Relaxed structures from a DFT study of Si on C's site near the interface of SiO2 on 4H-SiC(11-20)

They can include metastable forms and reference structures, such as a clean host or a free molecule. Learned potentials proposed many of the starting structures, and made any amorphous part.

A periodic cell (C79H4O57Si107, charge +2), relaxed in HSE06:
247
Lattice="10.6618 0 0 0 10.0772 0 0.455 0.5969 26.1351" pbc="T T T"
C 2.864 2.042 0.626
C 8.164 2.13 0.577
C 4.608 7.055 0.639
C 6.564 9.494 0.562
Si 4.621 5.159 0.744
C 10.094 7.206 0.729
Si 6.406 7.603 0.68
Si 2.879 0.132 0.776
Si 8.2 0.246 0.82
Si 6.371 2.727 0.811
C 0.981 4.51 0.78
Si 9.968 5.326 0.846
Si 1.129 2.659 0.877
C 6.389 4.591 0.857
Si 1.193 7.733 0.963
C 1.123 9.623 1.148
Si 5.563 0.128 2.199
Si 3.736 2.618 2.248
Si 9.045 2.775 2.206
C 7.326 7.12 2.248
Si 3.812 7.666 2.248
C 3.828 9.558 2.214
C 5.509 2.015 2.279
C 0.131 2.104 2.281
C 3.733 4.513 2.268
C 9.08 4.661 2.328
Si 1.977 5.15 2.318
Si 9.096 7.802 2.269
C 9.027 9.679 2.321
Si 7.294 5.239 2.355
C 2.064 7.011 2.358
Si 0.098 0.259 2.643
Si 8.123 0.205 3.834
C 2.777 1.935 3.755
C 8.166 2.102 3.752
Si 1.05 2.705 3.839
Si 6.385 2.686 3.82
C 1.084 4.578 3.837
C 6.396 4.572 3.837
Si 4.626 5.179 3.817
C 4.668 7.076 3.79
C 10.065 7.227 3.789
Si 6.429 7.729 3.801
C 6.392 9.61 3.766
Si 2.881 10.019 3.784
Si 9.998 5.273 3.852
Si 1.3 7.775 3.859
Si 10.719 0.273 5.228
Si 5.51 0.166 5.326
C 0.136 2.133 5.349
C 5.493 2.053 5.327
Si 3.706 2.637 5.316
Si 9.035 2.745 5.327
C 3.731 4.537 5.325
C 9.066 4.63 5.342
C 7.318 7.117 5.319
Si 9.088 7.768 5.339
C 3.769 9.58 5.344
C 9.001 9.648 5.343
Si 1.976 5.193 5.376
Si 7.287 5.227 5.366
C 2.019 7.071 5.392
Si 3.784 7.698 5.359
C 1.041 9.634 6.733
Si 2.823 0.168 6.839
C 2.816 2.057 6.843
C 8.149 2.089 6.847
Si 8.143 0.195 6.883
Si 1.047 2.708 6.893
Si 6.374 2.696 6.878
C 1.061 4.588 6.885
C 6.396 4.58 6.876
Si 4.623 5.191 6.878
Si 9.953 5.232 6.89
C 4.654 7.082 6.865
C 9.963 7.125 6.858
Si 1.072 7.741 6.866
Si 6.415 7.734 6.87
C 6.385 9.622 6.857
C 0.149 2.076 8.403
C 5.48 2.071 8.397
Si 3.705 2.691 8.39
Si 9.039 2.708 8.401
C 3.718 4.579 8.396
C 9.055 4.593 8.399
Si 1.949 5.225 8.42
Si 7.282 5.219 8.417
C 1.953 7.123 8.395
C 7.296 7.112 8.39
Si 3.731 7.73 8.387
Si 9.063 7.744 8.402
C 3.702 9.617 8.373
C 9.044 9.633 8.384
Si 0.15 10.266 8.355
Si 5.477 10.255 8.392
C 2.806 2.066 9.902
C 8.14 2.079 9.921
Si 6.365 2.699 9.947
C 1.055 4.59 9.943
C 6.385 4.587 9.938
Si 4.612 5.214 9.938
Si 9.945 5.224 9.937
C 4.621 7.107 9.9
C 9.954 7.117 9.923
Si 1.059 7.744 9.932
Si 6.394 7.739 9.923
C 1.034 9.634 9.895
C 6.368 9.628 9.916
Si 2.81 10.252 9.916
Si 8.145 10.262 9.926
Si 1.036 2.701 9.958
Si 3.686 2.693 11.437
C 7.303 7.117 11.44
Si 3.724 7.726 11.427
C 3.694 9.616 11.446
C 9.025 9.635 11.447
C 5.46 2.079 11.477
C 10.789 2.094 11.503
Si 9.02 2.705 11.464
C 3.715 4.575 11.459
C 9.054 4.593 11.456
Si 1.95 5.224 11.483
Si 7.278 5.221 11.474
C 1.95 7.118 11.453
Si 9.071 7.749 11.463
Si 5.458 10.265 11.454
Si 10.796 10.274 11.456
C 2.746 2.049 12.904
C 4.666 7.049 12.888
Si 6.398 7.754 12.946
C 8.096 2.061 12.984
Si 6.343 2.702 13.037
C 1.094 4.636 13.046
C 6.392 4.584 13.018
Si 4.612 5.173 13.005
Si 9.964 5.246 12.973
C 9.969 7.127 12.999
Si 1.085 7.759 13.003
C 1.011 9.635 12.985
C 6.317 9.644 12.978
Si 2.776 10.248 12.98
Si 8.095 10.241 12.981
Si 1.03 2.739 13.06
Si 3.578 2.611 14.429
Si 8.986 2.748 14.43
Si 3.861 7.701 14.376
C 9.044 4.627 14.476
Si 7.291 5.315 14.5
C 2.083 7.225 14.518
C 7.271 7.174 14.49
Si 9.031 7.715 14.524
C 3.721 9.542 14.472
C 8.996 9.571 14.456
Si 10.702 10.237 14.487
C 5.365 2.062 14.559
C 10.73 2.055 14.581
C 3.731 4.515 14.58
Si 2.001 5.344 14.594
Si 5.45 10.243 14.563
H 8.506 9.955 15.358
H 2.881 2.098 15.624
O 4.752 7.28 15.71
O 0.971 5.078 15.82
O 9.703 6.935 15.849
O 0.57 9.491 15.836
O 3.068 9.496 15.781
O 6.202 9.485 15.812
O 8.459 2.353 15.948
O 5.477 2.71 15.857
O 6.427 5.029 15.859
Si 10.026 5.328 15.91
Si 6.282 7.841 15.933
Si 1.789 8.435 15.934
O 0.342 2.445 15.971
Si 4.987 4.296 15.98
Si 9.691 2.818 16.919
O 9.618 4.431 17.213
O 1.64 7.654 17.33
O 4.327 4.601 17.418
O 6.885 7.512 17.4
O 9.666 2.064 18.319
Si 1.631 7.775 18.925
Si 7.029 8.145 18.875
Si 4.485 4.25 18.97
O 8.473 8.876 19.012
O 5.722 9.082 19.113
O 4.095 2.72 19.248
O 3.203 7.963 19.291
O 6.031 4.389 19.397
O 0.516 8.879 19.354
O 3.513 10.375 19.629
O 1.265 6.432 19.766
Si 4.29 9.006 19.849
Si 9.253 2.103 19.865
O 3.565 5.179 19.899
Si 9.728 9.196 19.989
O 7.71 2.484 20.099
O 6.977 7.058 20.058
Si 3.28 1.745 20.202
O 1.72 2.145 20.177
O 9.609 0.655 20.451
Si 6.827 3.714 20.623
O 10.088 3.19 20.723
Si 2.325 5.721 20.763
Si 0.927 3.04 21.237
O 7.642 4.911 21.332
O 9.604 8.392 21.394
O 4.53 8.667 21.42
O 1.572 4.488 21.497
Si 6.92 6.343 21.487
O 3.706 1.764 21.771
O 5.81 3.224 21.765
O 2.844 6.684 21.971
O 5.407 6.268 22.067
Si 4.259 7.375 22.349
Si 4.986 2.183 22.631
O 7.694 7.148 22.643
O 1.001 2.307 22.716
Si 8.785 8.291 22.753
O 5.924 0.92 22.976
O 8.126 9.651 23.305
Si 7.188 0.713 23.93
O 4.311 7.881 23.899
O 8.132 2.029 24.02
O 4.529 2.825 24.043
O 9.785 7.815 23.954
Si 0.925 3.154 24.051
O 10.124 3.75 24.205
O 2.253 3.97 24.431
O 7.659 4.569 24.47
O 0.918 9.541 24.643
Si 8.676 3.316 24.823
Si 3.712 3.611 25.159
Si 10.322 8.588 25.205
Si 3.964 8.343 25.392
O 6.528 10.468 25.398
O 0.912 2.193 25.489
O 7.53 7.4 25.504
O 4.371 5.038 25.565
Si 7.821 5.781 25.558
O 3.807 9.986 25.564
O 9.706 10.261 25.738
Si 0.717 0.593 25.777
H 6.08 2.895 25.756
O 9.425 5.611 25.755
O 2.471 7.792 25.782
H 1.963 5.518 26.055

A periodic cell (C79H4O57Si107, charge +2, net moment 2 μB), relaxed in HSE06:
247
Lattice="10.6618 0 0 0 10.0772 0 0.455 0.5969 26.1351" pbc="T T T"
C 2.893 2.05 0.621
C 8.197 2.103 0.583
C 4.599 7.077 0.648
C 6.602 9.489 0.59
Si 2.912 0.135 0.734
Si 4.627 5.181 0.738
C 10.099 7.182 0.728
Si 6.402 7.601 0.684
Si 6.403 2.717 0.806
C 0.981 4.479 0.793
Si 8.261 0.219 0.856
Si 1.151 2.624 0.904
C 6.39 4.584 0.851
Si 9.97 5.297 0.853
Si 1.201 7.72 0.933
C 1.173 9.593 1.075
Si 5.584 0.134 2.195
Si 3.781 2.678 2.227
Si 9.083 2.714 2.214
C 7.311 7.101 2.244
C 3.83 9.596 2.208
C 0.186 2.022 2.318
C 5.533 2.022 2.273
C 3.742 4.555 2.254
C 9.076 4.6 2.32
Si 1.97 5.152 2.319
Si 7.296 5.216 2.35
Si 3.784 7.696 2.263
Si 9.079 7.765 2.267
C 2.028 7.024 2.367
C 9.122 9.642 2.359
Si 0.3 0.114 2.687
Si 2.919 0.208 3.722
Si 8.16 0.185 3.833
C 2.865 2.093 3.756
C 8.177 2.079 3.757
Si 1.078 2.709 3.843
Si 6.399 2.684 3.818
C 1.066 4.577 3.839
C 6.391 4.571 3.837
Si 4.625 5.202 3.814
C 4.653 7.096 3.786
C 9.935 7.088 3.795
Si 1.057 7.66 3.823
Si 6.42 7.728 3.798
C 6.409 9.61 3.763
Si 9.947 5.199 3.856
Si 5.494 0.178 5.309
Si 10.743 0.235 5.304
C 0.156 2.105 5.347
C 5.501 2.067 5.33
Si 3.735 2.705 5.327
Si 9.039 2.712 5.334
C 3.725 4.59 5.333
C 7.283 7.108 5.329
Si 3.73 7.734 5.319
Si 9.049 7.732 5.347
C 3.708 9.623 5.289
C 9.047 4.588 5.361
Si 1.954 5.215 5.37
Si 7.273 5.216 5.371
C 1.954 7.116 5.352
C 9.015 9.622 5.351
Si 2.817 0.19 6.833
C 2.821 2.08 6.835
C 4.608 7.117 6.845
C 1.042 9.633 6.782
C 6.362 9.626 6.846
Si 8.132 0.185 6.884
C 8.148 2.075 6.854
Si 1.05 2.713 6.893
Si 6.375 2.7 6.882
C 1.052 4.596 6.883
C 6.378 4.587 6.882
Si 4.608 5.224 6.88
Si 9.938 5.222 6.894
C 9.941 7.116 6.862
Si 1.048 7.743 6.872
Si 6.38 7.739 6.865
Si 10.8 0.193 8.378
C 5.474 2.078 8.399
C 10.807 2.082 8.405
Si 3.701 2.704 8.391
Si 9.032 2.707 8.405
C 3.709 4.592 8.396
C 9.041 4.593 8.404
Si 1.938 5.23 8.423
Si 7.267 5.223 8.418
C 1.936 7.126 8.394
C 7.271 7.117 8.386
Si 3.711 7.744 8.383
Si 9.043 7.743 8.404
C 3.692 9.631 8.367
C 9.031 9.631 8.39
Si 5.468 10.262 8.391
C 2.799 2.075 9.9
C 8.131 2.081 9.926
Si 6.357 2.704 9.95
C 1.043 4.595 9.945
C 6.373 4.592 9.94
Si 4.6 5.223 9.939
Si 9.932 5.226 9.94
C 4.605 7.116 9.896
C 9.938 7.12 9.924
Si 1.044 7.748 9.934
Si 6.378 7.744 9.922
C 1.024 9.639 9.908
C 6.356 9.633 9.915
Si 2.8 10.262 9.915
Si 8.133 10.264 9.93
Si 1.028 2.707 9.961
Si 3.677 2.699 11.438
C 7.29 7.121 11.438
Si 3.711 7.732 11.425
C 3.683 9.622 11.444
C 5.451 2.084 11.478
C 10.78 2.098 11.506
Si 9.011 2.709 11.469
C 3.704 4.58 11.46
C 9.043 4.596 11.459
Si 1.939 5.229 11.485
Si 7.267 5.225 11.476
C 1.938 7.123 11.453
Si 9.059 7.752 11.465
C 9.014 9.638 11.451
Si 5.447 10.27 11.454
Si 10.786 10.278 11.464
C 2.737 2.054 12.904
C 4.655 7.054 12.886
Si 6.387 7.759 12.945
C 8.087 2.064 12.988
Si 6.333 2.706 13.038
C 1.084 4.641 13.048
C 6.382 4.588 13.02
Si 4.602 5.178 13.007
Si 9.954 5.25 12.976
C 9.958 7.131 13.001
Si 1.075 7.763 13.004
C 1.001 9.639 12.991
C 6.307 9.649 12.977
Si 8.085 10.245 12.984
Si 2.766 10.253 12.979
Si 1.021 2.743 13.061
Si 3.568 2.615 14.429
Si 8.978 2.751 14.434
Si 3.852 7.706 14.376
C 9.034 4.63 14.479
Si 7.282 5.319 14.501
C 2.074 7.229 14.518
C 7.261 7.178 14.488
Si 9.021 7.719 14.526
C 3.712 9.547 14.471
C 8.986 9.575 14.459
Si 10.693 10.241 14.492
C 5.356 2.065 14.559
C 10.723 2.059 14.582
C 3.722 4.519 14.583
Si 1.992 5.349 14.595
Si 5.44 10.247 14.563
H 8.497 9.957 15.362
H 2.873 2.102 15.625
O 4.743 7.285 15.709
O 0.961 5.084 15.822
O 0.56 9.493 15.842
O 3.057 9.503 15.778
O 6.192 9.49 15.811
O 5.471 2.713 15.856
O 6.418 5.034 15.86
Si 10.016 5.331 15.913
O 9.691 6.938 15.851
Si 6.273 7.846 15.931
Si 1.781 8.44 15.935
O 8.457 2.354 15.954
O 0.339 2.45 15.969
Si 4.979 4.298 15.983
Si 9.691 2.819 16.922
O 9.612 4.433 17.216
O 1.639 7.655 17.329
O 4.323 4.596 17.423
O 6.884 7.515 17.393
O 9.682 2.06 18.319
Si 1.637 7.773 18.925
Si 7.034 8.145 18.87
Si 4.49 4.243 18.975
O 8.48 8.871 19.007
O 5.728 9.083 19.111
O 4.112 2.711 19.256
O 3.211 7.958 19.285
O 6.035 4.39 19.4
O 0.523 8.877 19.356
O 3.515 10.369 19.634
O 1.27 6.43 19.765
Si 4.296 9.001 19.847
Si 9.262 2.096 19.865
O 3.564 5.168 19.903
O 6.983 7.052 20.047
Si 9.733 9.189 19.989
O 7.721 2.484 20.086
Si 3.296 1.739 20.213
O 1.738 2.146 20.188
O 9.61 0.647 20.452
Si 6.839 3.711 20.62
O 10.097 3.179 20.726
Si 2.326 5.717 20.765
Si 0.936 3.037 21.243
O 7.655 4.91 21.326
O 9.608 8.379 21.392
O 4.541 8.658 21.416
O 1.57 4.49 21.502
Si 6.923 6.338 21.475
O 3.731 1.751 21.78
O 5.832 3.214 21.765
O 5.408 6.25 22.047
O 2.848 6.683 21.968
Si 4.27 7.363 22.342
Si 5.008 2.18 22.642
O 7.68 7.154 22.634
O 1.014 2.305 22.721
Si 8.787 8.281 22.751
O 5.948 0.923 23.006
O 8.149 9.649 23.306
Si 7.226 0.717 23.942
O 4.337 7.863 23.892
O 8.175 2.03 24.005
O 4.546 2.839 24.044
O 9.772 7.784 23.956
Si 0.945 3.154 24.056
O 10.15 3.762 24.212
O 2.268 3.978 24.425
O 7.674 4.556 24.474
O 0.907 9.51 24.606
Si 8.705 3.311 24.827
Si 3.724 3.626 25.155
Si 10.319 8.564 25.2
Si 3.979 8.338 25.377
O 6.595 10.487 25.423
O 0.934 2.176 25.476
O 7.519 7.393 25.505
O 3.852 9.984 25.528
O 4.379 5.055 25.56
Si 7.822 5.775 25.558
O 9.725 10.24 25.741
Si 0.738 10.649 25.739
H 6.113 2.881 25.751
O 9.424 5.604 25.76
O 2.489 7.772 25.761
H 1.959 5.478 26.061

A periodic cell (C79H4O57Si107, charge +1, net moment 1 μB), relaxed in HSE06:
247
Lattice="10.6618 0 0 0 10.0772 0 0.455 0.5969 26.1351" pbc="T T T"
C 2.89 2.034 0.627
C 8.2 2.094 0.592
C 4.612 7.057 0.643
C 6.613 9.478 0.592
Si 2.908 0.114 0.743
Si 4.632 5.163 0.747
C 10.106 7.172 0.733
Si 6.413 7.591 0.69
Si 6.406 2.705 0.819
C 0.985 4.464 0.798
Si 8.269 0.206 0.872
Si 1.152 2.613 0.938
C 6.397 4.572 0.86
Si 9.979 5.29 0.865
Si 1.212 7.714 0.938
C 1.174 9.584 1.097
Si 5.585 0.121 2.196
Si 3.773 2.647 2.245
Si 9.095 2.707 2.228
C 7.32 7.093 2.25
C 3.849 9.576 2.194
C 0.184 2.011 2.333
C 5.533 2.009 2.28
C 3.746 4.529 2.261
C 9.083 4.6 2.331
Si 1.977 5.139 2.323
Si 3.792 7.681 2.256
Si 9.093 7.768 2.281
Si 7.303 5.211 2.359
C 2.049 6.992 2.351
C 9.119 9.635 2.369
Si 0.327 0.076 2.807
Si 2.861 0.103 3.709
Si 8.158 0.179 3.839
C 2.846 2.045 3.761
C 8.176 2.078 3.766
Si 6.4 2.676 3.822
C 1.072 4.572 3.843
C 6.393 4.565 3.842
Si 4.625 5.192 3.816
C 4.657 7.087 3.787
C 9.973 7.113 3.8
Si 1.132 7.748 3.791
Si 6.422 7.725 3.798
C 6.405 9.606 3.766
Si 1.07 2.698 3.854
Si 9.965 5.22 3.861
Si 10.711 0.268 5.236
Si 5.485 0.172 5.308
C 5.496 2.062 5.333
Si 3.722 2.685 5.315
Si 9.036 2.727 5.34
C 3.722 4.578 5.333
C 1.963 7.117 5.347
C 7.288 7.111 5.33
Si 3.734 7.732 5.322
Si 9.059 7.749 5.34
C 3.717 9.614 5.295
C 0.137 2.141 5.371
C 9.045 4.604 5.362
Si 1.955 5.224 5.363
Si 7.275 5.222 5.369
C 8.983 9.631 5.374
Si 2.803 0.187 6.817
C 2.811 2.08 6.837
C 4.612 7.111 6.848
C 1.025 9.647 6.759
Si 8.118 0.188 6.884
C 8.138 2.083 6.86
Si 1.039 2.725 6.892
Si 6.368 2.701 6.879
C 1.052 4.607 6.887
C 6.376 4.589 6.882
Si 4.605 5.22 6.874
Si 9.939 5.233 6.889
C 9.942 7.125 6.863
Si 6.381 7.743 6.861
Si 1.049 7.759 6.851
C 6.351 9.628 6.855
Si 10.798 0.197 8.353
C 5.466 2.082 8.401
C 10.801 2.088 8.41
Si 3.692 2.705 8.383
Si 9.027 2.711 8.4
C 3.704 4.595 8.397
C 9.039 4.599 8.405
Si 1.935 5.24 8.415
Si 7.265 5.228 8.412
C 1.933 7.137 8.389
C 7.271 7.121 8.387
Si 3.708 7.748 8.375
Si 9.043 7.751 8.396
C 3.681 9.635 8.365
C 9.026 9.639 8.393
Si 5.456 10.264 8.385
C 2.793 2.08 9.901
C 8.126 2.087 9.927
Si 6.351 2.708 9.944
C 1.041 4.601 9.944
C 6.37 4.596 9.94
Si 4.596 5.227 9.931
Si 9.93 5.232 9.933
C 4.602 7.12 9.894
C 9.935 7.125 9.923
Si 6.376 7.75 9.915
Si 1.041 7.756 9.923
C 1.016 9.646 9.902
C 6.35 9.639 9.915
Si 2.792 10.265 9.906
Si 8.129 10.269 9.924
Si 1.022 2.712 9.954
Si 3.672 2.703 11.431
C 1.935 7.128 11.45
C 7.287 7.126 11.437
Si 3.708 7.737 11.418
C 3.678 9.627 11.442
Si 5.443 10.275 11.447
C 5.446 2.089 11.478
C 10.775 2.104 11.506
Si 9.006 2.714 11.463
C 3.701 4.585 11.459
C 9.039 4.602 11.458
Si 1.936 5.235 11.477
Si 7.264 5.23 11.469
Si 9.056 7.758 11.457
C 9.01 9.644 11.451
Si 10.782 10.283 11.454
C 2.732 2.059 12.903
C 4.652 7.059 12.884
Si 6.384 7.764 12.939
C 8.082 2.07 12.988
Si 6.329 2.711 13.032
C 1.081 4.646 13.046
C 6.378 4.593 13.017
Si 4.599 5.183 13
Si 9.951 5.255 12.97
C 9.955 7.136 12.999
Si 1.072 7.769 12.996
C 0.997 9.644 12.987
C 6.303 9.654 12.975
Si 8.082 10.25 12.979
Si 2.762 10.258 12.973
Si 1.017 2.748 13.055
Si 3.564 2.621 14.424
Si 8.974 2.756 14.43
Si 3.849 7.711 14.37
C 9.031 4.635 14.476
Si 7.278 5.325 14.495
C 2.071 7.234 14.515
C 7.258 7.184 14.484
Si 9.018 7.724 14.519
C 3.708 9.552 14.466
C 8.983 9.58 14.457
Si 10.69 10.245 14.486
C 5.352 2.07 14.555
C 10.719 2.064 14.579
C 3.719 4.525 14.581
Si 1.988 5.354 14.589
Si 5.437 10.252 14.556
H 8.494 9.962 15.36
H 2.873 2.11 15.624
O 4.741 7.293 15.707
O 0.958 5.091 15.819
O 9.687 6.943 15.848
O 0.557 9.499 15.838
O 3.054 9.509 15.776
O 6.188 9.496 15.808
O 5.471 2.718 15.852
O 6.415 5.04 15.857
Si 10.013 5.337 15.907
Si 6.271 7.853 15.925
Si 1.778 8.445 15.929
O 8.453 2.362 15.953
O 0.335 2.454 15.969
Si 4.978 4.302 15.977
Si 9.688 2.826 16.92
O 9.611 4.44 17.213
O 1.638 7.662 17.325
O 4.327 4.597 17.421
O 6.886 7.524 17.388
O 9.677 2.069 18.318
Si 1.641 7.778 18.921
Si 7.037 8.143 18.869
Si 4.494 4.245 18.973
O 8.485 8.868 19.011
O 5.734 9.084 19.113
O 4.101 2.718 19.258
O 3.215 7.967 19.276
O 6.041 4.378 19.395
O 0.525 8.878 19.355
O 3.527 10.375 19.631
O 1.278 6.432 19.757
Si 4.301 9.004 19.849
Si 9.266 2.1 19.867
O 3.577 5.183 19.895
O 6.984 7.043 20.036
Si 9.737 9.188 19.995
O 7.724 2.482 20.095
Si 3.298 1.74 20.221
O 1.738 2.136 20.195
O 9.616 0.649 20.446
Si 6.838 3.708 20.627
O 10.104 3.183 20.723
Si 2.334 5.72 20.759
Si 0.94 3.035 21.252
O 7.655 4.91 21.323
O 9.618 8.381 21.396
O 4.542 8.658 21.415
O 1.582 4.488 21.485
Si 6.927 6.34 21.473
O 3.737 1.746 21.783
O 5.824 3.215 21.764
O 5.41 6.253 22.038
O 2.852 6.687 21.961
Si 4.273 7.365 22.348
O 7.685 7.163 22.622
Si 5.011 2.178 22.654
O 1.016 2.306 22.722
Si 8.796 8.286 22.759
O 5.958 0.925 23.002
O 8.152 9.656 23.291
O 4.343 7.858 23.891
Si 7.232 0.718 23.951
O 8.177 2.031 24.009
O 9.774 7.787 23.961
O 4.547 2.832 24.051
Si 0.945 3.134 24.076
O 10.152 3.75 24.213
O 2.274 3.961 24.421
O 7.682 4.551 24.48
O 0.907 9.506 24.614
Si 8.712 3.305 24.847
Si 3.721 3.61 25.173
Si 10.324 8.56 25.216
Si 3.984 8.328 25.386
O 6.6 10.472 25.421
O 0.931 2.157 25.475
O 7.532 7.381 25.508
O 3.857 9.973 25.525
O 4.385 5.039 25.564
Si 7.832 5.763 25.573
O 9.727 10.229 25.748
H 6.118 2.875 25.76
O 9.434 5.588 25.768
O 2.492 7.763 25.753
Si 0.747 10.634 25.766
H 1.965 5.463 26.067

A periodic cell (C79H4O57Si107), relaxed in HSE06:
247
Lattice="10.6618 0 0 0 10.0772 0 0.455 0.5969 26.1351" pbc="T T T"
C 8.106 2.112 0.511
C 6.433 9.508 0.55
Si 2.811 0.158 0.601
C 2.838 2.083 0.583
C 4.564 7.073 0.65
Si 6.352 7.617 0.649
C 1.062 9.52 0.607
Si 8.099 0.205 0.674
Si 1.035 2.666 0.735
Si 4.584 5.19 0.714
C 10.054 7.231 0.728
Si 6.341 2.729 0.763
C 0.943 4.54 0.752
C 6.346 4.597 0.818
Si 9.928 5.358 0.785
Si 1.178 7.672 0.885
Si 10.679 0.257 1.942
Si 5.503 0.14 2.121
Si 9.012 2.745 2.119
C 3.749 9.613 2.144
C 0.107 2.109 2.21
Si 3.732 2.678 2.173
C 3.711 4.547 2.232
C 7.27 7.113 2.217
Si 3.734 7.704 2.242
Si 9.049 7.772 2.225
C 8.954 9.664 2.192
C 5.489 2.029 2.252
C 9.02 4.62 2.258
Si 1.931 5.119 2.264
Si 7.249 5.231 2.31
C 2.009 6.969 2.335
Si 3.054 0.243 3.741
C 2.852 2.111 3.739
C 8.151 2.097 3.722
Si 1.027 9.596 3.716
C 6.371 9.62 3.725
Si 8.138 0.205 3.76
Si 1.02 2.648 3.792
Si 6.366 2.68 3.784
C 1.024 4.546 3.818
C 6.356 4.573 3.816
Si 4.586 5.198 3.783
Si 9.887 5.17 3.809
C 9.875 7.049 3.784
C 4.618 7.1 3.775
Si 1.043 7.444 3.835
Si 6.387 7.737 3.766
Si 5.513 0.164 5.316
C 5.487 2.057 5.324
Si 3.716 2.697 5.303
Si 9.005 2.709 5.312
C 3.713 4.571 5.329
C 9.008 4.58 5.347
Si 7.239 5.215 5.343
C 7.25 7.109 5.318
Si 3.713 7.719 5.314
Si 9.023 7.729 5.324
C 3.76 9.613 5.333
C 8.956 9.627 5.343
C 0.113 2.115 5.368
Si 1.934 5.157 5.368
C 1.952 7.032 5.394
Si 10.687 0.246 5.501
Si 2.808 0.176 6.846
C 2.801 2.07 6.834
Si 8.106 0.172 6.881
C 8.127 2.066 6.856
Si 1.021 2.701 6.892
Si 6.355 2.691 6.869
C 1.027 4.574 6.897
C 6.359 4.58 6.877
Si 4.588 5.212 6.868
Si 9.914 5.21 6.87
C 4.593 7.104 6.854
C 9.918 7.108 6.86
Si 1.034 7.723 6.882
Si 6.364 7.729 6.858
C 1.027 9.618 6.923
C 6.356 9.614 6.872
C 5.46 2.067 8.403
C 10.792 2.064 8.428
Si 3.683 2.689 8.383
Si 9.018 2.692 8.399
C 3.694 4.578 8.399
C 9.027 4.581 8.402
Si 1.922 5.215 8.42
Si 7.253 5.211 8.406
C 1.924 7.108 8.416
C 7.258 7.105 8.39
Si 3.699 7.73 8.385
Si 9.031 7.732 8.399
C 3.683 9.619 8.392
C 9.022 9.621 8.404
Si 5.456 10.249 8.397
Si 10.8 10.248 8.446
C 2.789 2.062 9.911
C 8.121 2.069 9.934
Si 6.346 2.691 9.946
C 6.364 4.58 9.941
Si 4.589 5.208 9.933
Si 9.922 5.213 9.931
C 4.596 7.102 9.907
C 9.928 7.107 9.93
Si 1.037 7.733 9.948
Si 6.37 7.731 9.922
C 6.348 9.621 9.931
Si 2.792 10.246 9.933
Si 8.124 10.251 9.934
Si 1.017 2.694 9.967
C 1.034 4.581 9.956
C 1.018 9.623 9.973
Si 3.67 2.684 11.44
C 7.285 7.109 11.447
Si 3.709 7.718 11.435
C 5.446 2.071 11.487
C 10.773 2.086 11.525
Si 9.004 2.696 11.471
C 3.7 4.567 11.466
C 9.037 4.584 11.462
Si 1.934 5.214 11.487
Si 7.261 5.212 11.47
C 1.935 7.107 11.472
Si 9.054 7.74 11.466
C 3.682 9.607 11.466
C 9.009 9.627 11.467
Si 5.445 10.256 11.464
Si 10.783 10.263 11.499
C 2.734 2.04 12.916
C 4.655 7.041 12.902
C 8.084 2.052 13
Si 6.331 2.692 13.041
C 6.381 4.575 13.022
Si 4.601 5.164 13.007
Si 9.953 5.237 12.973
C 9.959 7.119 13.007
Si 1.077 7.75 13.019
Si 6.387 7.746 12.956
C 1.001 9.626 13.026
C 6.307 9.636 12.994
Si 2.767 10.238 12.997
Si 8.085 10.232 12.996
Si 1.017 2.73 13.072
C 1.083 4.627 13.056
Si 3.57 2.602 14.435
Si 8.978 2.739 14.443
Si 3.861 7.69 14.396
C 9.038 4.618 14.479
Si 7.287 5.309 14.497
C 2.08 7.215 14.535
C 7.264 7.168 14.501
Si 9.024 7.708 14.528
C 3.716 9.532 14.49
C 8.989 9.564 14.474
Si 10.697 10.225 14.521
C 5.357 2.05 14.568
C 10.723 2.046 14.599
C 3.726 4.505 14.586
Si 1.995 5.335 14.6
Si 5.445 10.23 14.579
H 8.495 9.937 15.379
H 2.877 2.094 15.635
O 4.759 7.275 15.73
O 0.963 5.069 15.825
O 3.057 9.488 15.795
O 6.2 9.475 15.83
O 5.473 2.702 15.862
O 6.43 5.017 15.856
Si 10.019 5.323 15.912
O 9.7 6.929 15.851
O 0.561 9.472 15.87
O 0.334 2.446 15.985
O 8.455 2.352 15.964
Si 4.988 4.289 15.982
Si 6.293 7.831 15.966
Si 1.786 8.418 15.959
Si 9.686 2.82 16.939
O 9.606 4.437 17.215
O 1.665 7.621 17.346
O 4.349 4.612 17.415
O 6.929 7.502 17.423
O 9.683 2.081 18.337
Si 1.712 7.803 18.944
Si 7.144 8.135 18.908
Si 4.536 4.28 18.974
O 8.583 8.887 18.968
O 5.833 9.059 19.144
O 3.285 8.043 19.234
O 4.002 2.806 19.267
O 0.605 8.922 19.336
O 6.098 4.335 19.351
O 3.692 10.436 19.623
O 1.375 6.482 19.824
Si 9.306 2.122 19.902
O 3.711 5.311 19.874
Si 4.388 9.03 19.86
Si 9.815 9.217 19.988
O 7.756 2.47 20.129
O 7.177 7.087 20.126
Si 3.295 1.757 20.235
O 1.708 2.02 20.236
O 9.67 0.669 20.45
Si 6.866 3.708 20.63
O 10.157 3.209 20.732
Si 2.443 5.715 20.78
Si 0.982 2.995 21.299
O 7.728 4.878 21.309
O 1.72 4.422 21.4
O 9.713 8.408 21.372
O 4.583 8.658 21.417
Si 7.152 6.358 21.565
O 5.806 3.258 21.738
O 3.716 1.806 21.79
O 3.003 6.623 22.001
O 5.635 6.359 22.135
Si 4.394 7.37 22.375
Si 5.002 2.222 22.652
O 8.075 7.019 22.709
O 1.018 2.312 22.774
Si 8.973 8.352 22.797
O 5.909 0.94 22.953
O 8.004 9.595 23.12
Si 7.191 0.674 23.894
O 8.079 2.031 23.931
O 4.401 7.875 23.904
O 10.107 8.241 23.947
O 4.547 2.902 24.031
O 10.051 3.766 24.053
Si 0.87 3.133 24.153
O 2.237 4.015 24.343
O 7.605 4.559 24.443
Si 8.654 3.303 24.75
Si 3.654 3.665 25.12
O 6.478 10.454 25.342
Si 3.967 8.339 25.376
Si 10.333 8.967 25.361
O 1.046 9.884 25.378
O 4.331 5.089 25.533
Si 7.783 5.786 25.514
O 7.462 7.402 25.465
O 3.888 9.975 25.476
O 9.227 10.141 25.519
O 0.783 2.445 25.619
H 6.014 2.885 25.74
O 9.39 5.639 25.687
O 2.491 7.723 25.716
H 1.925 5.565 26.032
